Relaxed structures from a DFT study of Cr on Ta's site at the top of the slip by 1/2[1-11] on (110) in Ta (Im-3m)

They can include metastable forms and reference structures, such as a clean host or a free molecule. Learned potentials proposed many of the starting structures, and made any amorphous part.

A guest at one site (CrTa107, net moment 1.6 μB), relaxed in r2SCAN with the slip held:
108
Lattice="7.6326 -5.3971 0 1.9081 10.7941 0 -1.4311 0 21.1746" pbc="T T T"
Ta 5.755 -4.045 1.09
Ta 7.64 -1.377 1.09
Ta 1.901 -1.322 1.089
Ta 4.77 -1.349 1.091
Cr 0.954 1.35 1.092
Ta 3.785 1.346 1.089
Ta 6.668 1.336 1.09
Ta 5.724 4.048 1.089
Ta 8.585 4.044 1.089
Ta 2.864 4.051 1.09
Ta 1.908 6.746 1.09
Ta 4.781 6.759 1.091
Ta 3.82 -2.695 3.424
Ta 6.68 -2.699 3.429
Ta 0.008 0.01 3.403
Ta 2.86 0.001 3.429
Ta 5.721 -0.003 3.424
Ta 1.901 2.688 3.405
Ta 4.765 2.695 3.421
Ta 7.634 2.7 3.424
Ta 0.952 5.392 3.422
Ta 3.815 5.396 3.424
Ta 6.684 5.4 3.422
Ta 2.864 8.1 3.421
Ta 5.73 -4.05 5.74
Ta 7.635 -1.352 5.74
Ta 1.905 -1.347 5.741
Ta 0.954 1.35 5.735
Ta 6.677 1.348 5.741
Ta 3.811 1.352 5.739
Ta 2.861 4.047 5.738
Ta 5.725 4.048 5.74
Ta 8.589 4.049 5.738
Ta 1.908 6.746 5.74
Ta 4.772 6.747 5.741
Ta 4.77 -1.349 5.754
Ta 3.816 -2.699 8.096
Ta 6.681 -2.699 8.092
Ta 0.001 -0.001 8.093
Ta 2.862 0.001 8.091
Ta 5.724 -0.003 8.096
Ta 1.908 2.701 8.093
Ta 4.771 2.698 8.092
Ta 7.632 2.701 8.092
Ta 0.952 5.399 8.093
Ta 3.816 5.396 8.092
Ta 6.679 5.397 8.091
Ta 2.862 8.094 8.093
Ta 5.247 -2.698 10.58
Ta 1.431 0 10.58
Ta 4.293 0 10.581
Ta 7.157 0 10.581
Ta 0.478 2.698 10.581
Ta 3.342 2.698 10.58
Ta 6.203 2.7 10.581
Ta 2.386 5.396 10.581
Ta 5.246 5.397 10.579
Ta 8.108 5.397 10.581
Ta 1.43 8.095 10.582
Ta 4.292 8.096 10.58
Ta 6.204 -1.35 12.933
Ta 3.339 -1.349 12.93
Ta 2.384 1.349 12.932
Ta 5.249 1.349 12.932
Ta -0.478 1.35 12.934
Ta 1.434 4.048 12.933
Ta 4.294 4.048 12.93
Ta 7.154 4.047 12.932
Ta 0.478 6.745 12.93
Ta 3.337 6.747 12.932
Ta 6.201 6.747 12.932
Ta 2.383 9.446 12.933
Ta 4.294 0 15.249
Ta 4.293 8.096 15.249
Ta 5.248 -2.698 15.255
Ta 1.43 -0.001 15.255
Ta 7.156 0 15.254
Ta 0.478 2.698 15.255
Ta 3.341 2.699 15.254
Ta 6.202 2.699 15.254
Ta 2.385 5.396 15.255
Ta 5.246 5.397 15.253
Ta 8.108 5.397 15.254
Ta 1.431 8.095 15.254
Ta 6.204 -1.351 17.601
Ta 3.34 -1.349 17.583
Ta -0.477 1.349 17.605
Ta 5.245 1.348 17.598
Ta 2.381 1.351 17.601
Ta 1.43 4.045 17.603
Ta 4.293 4.048 17.599
Ta 7.157 4.05 17.603
Ta 0.477 6.746 17.599
Ta 3.342 6.748 17.598
Ta 6.206 6.744 17.601
Ta 2.383 9.447 17.601
Ta 5.248 -2.698 19.93
Ta 1.432 -0.001 19.931
Ta 4.289 -0.003 19.936
Ta 7.152 -0.005 19.938
Ta 3.334 2.695 19.937
Ta 6.202 2.701 19.935
Ta 2.384 5.395 19.935
Ta 5.253 5.401 19.938
Ta 1.433 8.101 19.937
Ta 4.297 8.099 19.937
Ta 0.468 2.686 19.957
Ta 8.119 5.409 19.955

A guest at one site (CrTa107, net moment 1.7 μB), relaxed in r2SCAN with the slip held:
108
Lattice="7.6326 -5.3971 0 1.9081 10.7941 0 -1.4311 0 21.1746" pbc="T T T"
Ta 5.724 -4.048 1.096
Ta 1.909 -1.349 1.095
Ta 4.769 -1.349 1.095
Ta 7.632 -1.349 1.097
Ta 6.679 1.347 1.098
Ta 0.956 1.352 1.093
Ta 3.819 1.351 1.097
Ta 2.863 4.049 1.099
Ta 5.723 4.047 1.098
Ta 8.586 4.046 1.093
Ta 1.909 6.745 1.098
Ta 4.77 6.747 1.095
Ta 3.817 -2.699 3.43
Ta 6.684 -2.699 3.44
Ta 0.001 -0.001 3.43
Ta 2.86 0.009 3.434
Ta 5.725 -0.002 3.446
Ta 1.907 2.706 3.443
Ta 4.77 2.699 3.443
Ta 7.634 2.693 3.443
Ta 0.952 5.398 3.447
Ta 3.814 5.399 3.446
Ta 6.682 5.388 3.435
Ta 2.858 8.096 3.44
Ta 5.724 -4.047 5.746
Ta 1.91 -1.351 5.745
Ta 4.77 -1.354 5.761
Ta 7.632 -1.358 5.771
Ta 0.954 1.341 5.764
Ta 6.679 1.34 5.772
Ta 3.817 1.352 5.764
Ta 5.723 4.045 5.763
Ta 2.86 4.058 5.771
Ta 8.589 4.056 5.765
Ta 1.908 6.756 5.771
Ta 4.769 6.75 5.761
Cr 0.004 0.001 7.976
Ta 6.7 -2.819 8.112
Ta 3.816 -2.7 8.103
Ta 5.716 -0.073 8.121
Ta 2.84 0.01 8.075
Ta 1.917 2.709 8.111
Ta 4.77 2.699 8.106
Ta 7.624 2.69 8.111
Ta 0.953 5.398 8.122
Ta 6.701 5.386 8.073
Ta 3.822 5.47 8.12
Ta 2.841 8.214 8.109
Ta 1.395 0.01 10.506
Ta 8.148 5.388 10.502
Ta 5.253 -2.684 10.57
Ta 4.258 0.006 10.576
Ta 7.14 0.014 10.595
Ta 0.481 2.738 10.595
Ta 3.339 2.699 10.589
Ta 6.201 2.697 10.588
Ta 2.4 5.378 10.594
Ta 5.283 5.395 10.573
Ta 1.427 8.051 10.595
Ta 4.286 8.087 10.569
Ta 3.337 -1.356 12.926
Ta 6.197 -1.35 12.931
Ta -0.482 1.344 12.903
Ta 2.376 1.338 12.914
Ta 5.238 1.35 12.929
Ta 1.433 4.046 12.933
Ta 4.301 4.05 12.927
Ta 7.165 4.059 12.911
Ta 0.474 6.748 12.933
Ta 3.342 6.747 12.93
Ta 6.205 6.753 12.925
Ta 2.392 9.448 12.904
Ta 5.251 -2.7 15.244
Ta 1.431 -0.003 15.239
Ta 4.292 -0.004 15.244
Ta 0.48 2.692 15.241
Ta 3.342 2.694 15.246
Ta 6.198 2.704 15.245
Ta 2.386 5.398 15.25
Ta 5.249 5.401 15.242
Ta 8.111 5.4 15.237
Ta 1.428 8.101 15.24
Ta 4.291 8.097 15.243
Ta 7.154 -0.001 15.25
Ta 3.339 -1.349 17.589
Ta 6.203 -1.349 17.591
Ta -0.474 1.349 17.585
Ta 2.386 1.349 17.589
Ta 5.249 1.35 17.592
Ta 1.431 4.046 17.591
Ta 4.291 4.048 17.59
Ta 7.153 4.048 17.587
Ta 0.477 6.746 17.59
Ta 3.338 6.747 17.591
Ta 6.202 6.747 17.588
Ta 2.384 9.443 17.585
Ta 5.248 -2.7 19.929
Ta 1.431 0 19.927
Ta 4.293 0 19.932
Ta 7.154 0.001 19.931
Ta 0.478 2.698 19.929
Ta 3.34 2.699 19.931
Ta 6.201 2.699 19.93
Ta 2.384 5.397 19.931
Ta 5.249 5.397 19.929
Ta 8.11 5.396 19.926
Ta 1.43 8.096 19.929
Ta 4.294 8.096 19.928

A guest at one site (CrTa107, net moment 1.7 μB), relaxed in r2SCAN with the slip held:
108
Lattice="7.6326 -5.3971 0 1.9081 10.7941 0 -1.4311 0 21.1746" pbc="T T T"
Ta 5.729 -4.05 1.101
Ta 7.636 -1.351 1.101
Ta 1.905 -1.347 1.101
Ta 4.77 -1.35 1.082
Ta 0.954 1.35 1.102
Ta 6.677 1.347 1.098
Ta 3.812 1.351 1.1
Ta 2.861 4.047 1.102
Ta 5.724 4.048 1.099
Ta 8.588 4.048 1.102
Ta 1.908 6.746 1.099
Ta 4.772 6.749 1.099
Ta 3.819 -2.695 3.438
Ta 6.68 -2.7 3.435
Ta 2.861 0.001 3.434
Ta 5.721 -0.003 3.438
Ta 4.767 2.696 3.44
Ta 7.633 2.7 3.441
Ta 0.952 5.392 3.443
Ta 3.815 5.395 3.441
Ta 6.683 5.4 3.441
Ta 2.864 8.101 3.442
Ta 0.01 0.015 3.455
Ta 1.898 2.684 3.456
Ta 5.749 -4.046 5.749
Ta 4.77 -1.349 5.75
Cr 0.954 1.35 5.734
Ta 3.791 1.348 5.747
Ta 7.641 -1.377 5.752
Ta 1.9 -1.321 5.752
Ta 6.67 1.337 5.75
Ta 2.86 4.046 5.753
Ta 5.725 4.048 5.753
Ta 8.589 4.049 5.753
Ta 1.909 6.747 5.751
Ta 4.779 6.758 5.751
Ta 3.816 -2.691 8.089
Ta 6.68 -2.7 8.095
Ta 0.008 0.006 8.068
Ta 2.861 0.001 8.093
Ta 5.726 -0.008 8.089
Ta 1.901 2.694 8.07
Ta 4.765 2.69 8.09
Ta 7.633 2.703 8.092
Ta 0.953 5.391 8.091
Ta 3.815 5.392 8.093
Ta 6.683 5.404 8.09
Ta 2.864 8.103 8.091
Ta 5.245 -2.7 10.582
Ta 1.428 -0.004 10.564
Ta 4.296 0.002 10.58
Ta 7.154 0.005 10.577
Ta 0.481 2.702 10.566
Ta 3.336 2.696 10.568
Ta 6.202 2.701 10.575
Ta 2.384 5.395 10.577
Ta 5.247 5.396 10.577
Ta 8.113 5.398 10.567
Ta 1.433 8.096 10.578
Ta 4.294 8.092 10.576
Ta 3.34 -1.349 12.927
Ta 6.202 -1.349 12.927
Ta 2.384 1.347 12.923
Ta 5.246 1.35 12.925
Ta -0.476 1.351 12.924
Ta 1.431 4.045 12.924
Ta 4.292 4.048 12.926
Ta 7.156 4.047 12.925
Ta 0.478 6.746 12.927
Ta 3.339 6.746 12.926
Ta 6.203 6.747 12.926
Ta 2.385 9.447 12.924
Ta 5.248 -2.698 15.246
Ta 1.43 0 15.244
Ta 4.293 0 15.246
Ta 7.157 -0.001 15.248
Ta 0.478 2.698 15.247
Ta 3.341 2.699 15.245
Ta 6.202 2.698 15.248
Ta 2.386 5.397 15.248
Ta 5.247 5.397 15.246
Ta 8.108 5.397 15.246
Ta 1.43 8.095 15.247
Ta 4.293 8.097 15.247
Ta 6.204 -1.35 17.593
Ta 3.338 -1.349 17.591
Ta -0.478 1.35 17.594
Ta 2.384 1.35 17.591
Ta 5.249 1.349 17.592
Ta 1.434 4.048 17.592
Ta 4.294 4.048 17.59
Ta 7.154 4.047 17.592
Ta 0.478 6.746 17.591
Ta 3.338 6.747 17.592
Ta 6.201 6.746 17.592
Ta 2.383 9.446 17.592
Ta 5.248 -2.698 19.935
Ta 1.431 0 19.934
Ta 4.294 0 19.928
Ta 7.156 -0.001 19.934
Ta 0.479 2.699 19.933
Ta 3.34 2.698 19.933
Ta 6.202 2.698 19.934
Ta 2.385 5.396 19.934
Ta 5.247 5.398 19.933
Ta 8.108 5.396 19.933
Ta 1.431 8.096 19.934
Ta 4.293 8.096 19.928

A guest at one site (CrTa107, net moment 1.6 μB), relaxed in r2SCAN with the slip held:
108
Lattice="7.6326 -5.3971 0 1.9081 10.7941 0 -1.4311 0 21.1746" pbc="T T T"
Ta 5.727 -4.049 1.093
Ta 4.766 -1.353 1.097
Ta 7.63 -1.355 1.101
Ta 1.906 -1.349 1.093
Ta 0.945 1.337 1.12
Ta 3.811 1.345 1.1
Ta 6.679 1.35 1.098
Ta 2.861 4.047 1.098
Ta 5.73 4.052 1.101
Ta 8.595 4.06 1.119
Ta 1.91 6.752 1.1
Ta 4.774 6.75 1.098
Ta 3.817 -2.698 3.429
Ta 6.686 -2.728 3.43
Cr 0 -0.001 3.432
Ta 2.831 -0.002 3.429
Ta 5.712 -0.014 3.431
Ta 1.909 2.702 3.432
Ta 4.77 2.698 3.433
Ta 7.631 2.696 3.432
Ta 0.954 5.397 3.432
Ta 3.828 5.411 3.431
Ta 6.71 5.4 3.43
Ta 2.855 8.126 3.43
Ta 5.725 -4.048 5.745
Ta 4.77 -1.354 5.742
Ta 7.631 -1.355 5.74
Ta 1.907 -1.349 5.746
Ta 0.946 1.334 5.721
Ta 3.812 1.345 5.741
Ta 6.681 1.351 5.742
Ta 2.859 4.046 5.742
Ta 5.728 4.051 5.741
Ta 8.595 4.062 5.721
Ta 1.91 6.752 5.74
Ta 4.772 6.751 5.742
Ta 3.816 -2.699 8.102
Ta 6.682 -2.701 8.089
Ta 0.001 0 8.084
Ta 2.861 -0.002 8.087
Ta 5.726 -0.002 8.09
Ta 1.907 2.694 8.085
Ta 4.77 2.698 8.089
Ta 7.633 2.705 8.085
Ta 0.954 5.398 8.09
Ta 3.815 5.399 8.089
Ta 6.681 5.398 8.086
Ta 2.858 8.098 8.089
Ta 5.25 -2.697 10.579
Ta 1.43 -0.001 10.576
Ta 4.292 0.001 10.576
Ta 7.155 -0.001 10.579
Ta 0.479 2.698 10.574
Ta 3.34 2.701 10.576
Ta 6.201 2.696 10.576
Ta 2.385 5.399 10.578
Ta 5.248 5.396 10.576
Ta 8.111 5.398 10.576
Ta 1.429 8.096 10.575
Ta 4.292 8.095 10.579
Ta 6.202 -1.35 12.93
Ta 3.34 -1.349 12.928
Ta -0.476 1.349 12.929
Ta 2.387 1.349 12.927
Ta 5.249 1.349 12.93
Ta 1.432 4.047 12.929
Ta 4.292 4.048 12.929
Ta 7.154 4.048 12.929
Ta 0.476 6.746 12.929
Ta 3.339 6.747 12.929
Ta 6.201 6.747 12.928
Ta 2.384 9.446 12.927
Ta 1.431 0 15.249
Ta 7.156 0 15.249
Ta 3.34 2.698 15.248
Ta 2.384 5.397 15.25
Ta 5.247 5.397 15.25
Ta 4.293 8.096 15.248
Ta 5.249 -2.7 15.251
Ta 4.295 0 15.25
Ta 0.479 2.698 15.251
Ta 6.2 2.698 15.251
Ta 8.109 5.397 15.252
Ta 1.429 8.097 15.25
Ta 3.34 -1.35 17.591
Ta 6.202 -1.349 17.596
Ta -0.477 1.349 17.596
Ta 2.386 1.349 17.596
Ta 5.248 1.349 17.597
Ta 1.431 4.047 17.597
Ta 4.292 4.048 17.596
Ta 7.154 4.048 17.596
Ta 0.477 6.746 17.596
Ta 3.338 6.748 17.591
Ta 6.202 6.747 17.597
Ta 2.385 9.445 17.597
Ta 5.251 -2.701 19.939
Ta 1.427 0.001 19.938
Ta 4.292 -0.002 19.936
Ta 7.155 0 19.938
Ta 0.476 2.696 19.942
Ta 3.339 2.699 19.938
Ta 6.202 2.701 19.942
Ta 2.387 5.399 19.936
Ta 5.252 5.395 19.938
Ta 8.11 5.397 19.943
Ta 1.428 8.099 19.938
Ta 4.294 8.095 19.921

A guest at one site (CrTa107, net moment 1.5 μB), relaxed in r2SCAN with the slip held:
108
Lattice="7.6326 -5.3971 0 1.9081 10.7941 0 -1.4311 0 21.1746" pbc="T T T"
Ta 5.729 -4.044 1.083
Ta 7.629 -1.353 1.082
Ta 1.917 -1.336 1.063
Ta 4.77 -1.35 1.087
Ta 3.807 1.337 1.064
Ta 6.673 1.345 1.08
Ta 0.954 1.35 1.087
Ta 2.86 4.042 1.08
Ta 5.723 4.045 1.082
Ta 8.591 4.051 1.081
Ta 1.909 6.748 1.082
Ta 4.773 6.752 1.08
Ta 3.813 -2.696 3.422
Ta 6.679 -2.699 3.44
Ta 0.004 -0.001 3.422
Ta 2.862 0 3.418
Ta 5.72 0.001 3.422
Ta 1.911 2.695 3.422
Ta 4.769 2.697 3.419
Ta 7.633 2.698 3.425
Ta 0.952 5.396 3.424
Ta 3.816 5.398 3.422
Ta 6.68 5.398 3.424
Ta 2.863 8.098 3.418
Ta 5.723 -4.049 5.749
Ta 4.771 -1.35 5.743
Ta 1.908 -1.348 5.743
Ta 7.634 -1.35 5.749
Ta 0.954 1.35 5.743
Ta 3.817 1.349 5.744
Ta 6.679 1.348 5.745
Ta 2.862 4.047 5.744
Ta 5.723 4.047 5.744
Ta 8.585 4.049 5.745
Ta 1.908 6.748 5.744
Ta 4.77 6.748 5.744
Ta 3.815 -2.698 8.096
Ta 6.68 -2.699 8.097
Ta 0 0.001 8.096
Ta 2.864 0.001 8.096
Ta 5.725 -0.001 8.096
Ta 1.909 2.699 8.097
Ta 4.771 2.698 8.096
Ta 7.632 2.698 8.097
Ta 0.955 5.397 8.096
Ta 3.815 5.397 8.097
Ta 6.677 5.396 8.097
Ta 2.86 8.097 8.097
Ta 5.246 -2.698 10.583
Ta 1.43 -0.001 10.584
Ta 4.293 -0.001 10.584
Ta 7.157 0.001 10.584
Ta 0.478 2.698 10.584
Ta 3.341 2.697 10.584
Ta 6.202 2.699 10.583
Ta 2.386 5.397 10.583
Ta 5.246 5.398 10.584
Ta 8.109 5.398 10.584
Ta 1.431 8.096 10.584
Ta 4.292 8.095 10.584
Ta 3.339 -1.35 12.937
Ta 6.203 -1.348 12.931
Ta 2.386 1.348 12.937
Ta 5.249 1.348 12.935
Ta -0.478 1.35 12.938
Ta 1.431 4.046 12.936
Ta 4.293 4.046 12.937
Ta 7.155 4.049 12.936
Ta 0.478 6.747 12.937
Ta 3.339 6.747 12.936
Ta 6.2 6.747 12.931
Ta 2.384 9.445 12.936
Ta 5.247 -2.698 15.24
Ta 1.431 0 15.262
Ta 4.289 0.001 15.259
Ta 7.154 -0.001 15.257
Ta 0.48 2.696 15.259
Ta 3.338 2.696 15.263
Ta 6.201 2.699 15.256
Ta 2.385 5.397 15.258
Ta 5.249 5.398 15.257
Ta 8.114 5.396 15.259
Ta 1.432 8.097 15.261
Ta 4.291 8.099 15.258
Ta 3.339 -1.35 17.593
Ta 6.197 -1.353 17.597
Ta -0.477 1.35 17.593
Ta 2.377 1.336 17.617
Ta 5.243 1.346 17.6
Ta 1.428 4.042 17.6
Ta 4.293 4.046 17.599
Ta 7.161 4.052 17.6
Ta 0.479 6.749 17.599
Ta 6.205 6.75 17.598
Ta 3.341 6.752 17.6
Ta 2.394 9.457 17.616
Ta 5.247 -2.699 19.927
Cr 1.431 0 19.927
Ta 4.263 -0.004 19.927
Ta 7.145 -0.013 19.927
Ta 0.484 2.672 19.927
Ta 3.341 2.7 19.927
Ta 6.201 2.699 19.927
Ta 2.385 5.397 19.927
Ta 5.258 5.411 19.928
Ta 8.14 5.401 19.928
Ta 1.43 8.094 19.927
Ta 4.286 8.122 19.927
